Relaxed surfaces of TiCuSn (P63mc)

Miller indices refer to the conventional cell with roughly a = 4.4 Å, c = 6.0 Å. A slab's termination, or an adsorbate's site, needn't be the most stable one. Unless it was free, the lattice is the bulk crystal's, which may come from another functional.

A (10-12) slab with H added as an adsorbate (16 Cu, 1 H, 16 Sn and 16 Ti atoms), relaxed in RPBE with the first 24 atoms held:
49
Lattice="8.9173 0 0 0 9.8613 0 0 0 22.9164" pbc="T T F"
Sn 2.229 1.841 5.978
Sn 6.688 1.841 5.978
Cu 0 7.077 6.435
Cu 4.459 7.077 6.435
Ti 0 3.814 6.647
Ti 4.459 3.814 6.647
Sn 2.229 5.713 6.638
Sn 6.688 5.713 6.638
Ti 2.229 8.807 6.669
Ti 6.688 8.807 6.669
Cu 0 1.05 7.143
Cu 4.459 1.05 7.143
Sn 0 8.688 8.501
Sn 4.459 8.688 8.501
Cu 2.229 3.927 8.714
Cu 6.688 3.927 8.714
Ti 2.229 0.809 8.928
Ti 6.688 0.809 8.928
Ti 0 5.74 8.928
Ti 4.459 5.74 8.928
Sn 0 2.75 9.301
Sn 4.459 2.75 9.301
Cu 2.229 7.849 9.514
Cu 6.688 7.849 9.514
Sn 2.229 5.67 10.885
Sn 6.688 5.668 10.867
Cu 4.489 1.083 11.313
Cu 8.887 1.083 11.313
Ti 6.688 2.788 11.385
Ti 4.47 7.652 11.384
Ti 8.906 7.652 11.384
Ti 2.229 2.799 11.453
Sn 2.229 9.601 11.591
Sn 6.688 9.551 11.661
Cu 4.466 4.752 11.959
Cu 8.91 4.752 11.959
Cu 2.229 7.41 13.145
Ti 2.229 4.616 13.607
Ti 6.688 4.783 13.601
Ti 0.186 9.501 13.645
Ti 4.272 9.501 13.645
Sn 4.597 2.66 13.683
Sn 8.778 2.66 13.683
Cu 2.229 1.542 13.911
Cu 6.688 8.165 13.93
Cu 6.688 0.938 14.066
Sn 4.508 6.605 14.237
Sn 8.868 6.605 14.237
H 2.229 0.039 14.572

A (10-12) slab (16 Cu, 16 Sn and 16 Ti atoms), relaxed in RPBE with the first 24 atoms held:
48
Lattice="8.9173 0 0 0 9.8613 0 0 0 22.9164" pbc="T T F"
Sn 2.229 1.841 5.978
Sn 6.688 1.841 5.978
Cu 0 7.077 6.435
Cu 4.459 7.077 6.435
Ti 0 3.814 6.647
Ti 4.459 3.814 6.647
Sn 2.229 5.713 6.638
Sn 6.688 5.713 6.638
Ti 2.229 8.807 6.669
Ti 6.688 8.807 6.669
Cu 0 1.05 7.143
Cu 4.459 1.05 7.143
Sn 0 8.688 8.501
Sn 4.459 8.688 8.501
Cu 2.229 3.927 8.714
Cu 6.688 3.927 8.714
Ti 2.229 0.809 8.928
Ti 6.688 0.809 8.928
Ti 0 5.74 8.928
Ti 4.459 5.74 8.928
Sn 0 2.75 9.301
Sn 4.459 2.75 9.301
Cu 2.229 7.849 9.514
Cu 6.688 7.849 9.514
Sn 2.229 5.677 10.89
Sn 6.688 5.658 10.864
Cu 4.475 1.067 11.285
Cu 8.901 1.067 11.285
Ti 2.229 2.81 11.431
Ti 6.688 2.767 11.406
Ti 4.466 7.648 11.375
Ti 8.91 7.648 11.375
Sn 6.688 9.538 11.646
Sn 2.229 9.585 11.638
Cu 4.468 4.746 11.955
Cu 8.908 4.746 11.955
Cu 2.229 7.469 13.24
Ti 2.229 4.655 13.608
Ti 6.688 4.733 13.598
Ti 0.077 9.486 13.585
Ti 4.382 9.486 13.585
Sn 4.542 2.642 13.677
Sn 8.834 2.642 13.677
Cu 2.229 1.37 13.825
Cu 6.688 0.982 14.045
Cu 6.688 8.138 13.951
Sn 4.512 6.58 14.226
Sn 8.864 6.58 14.226
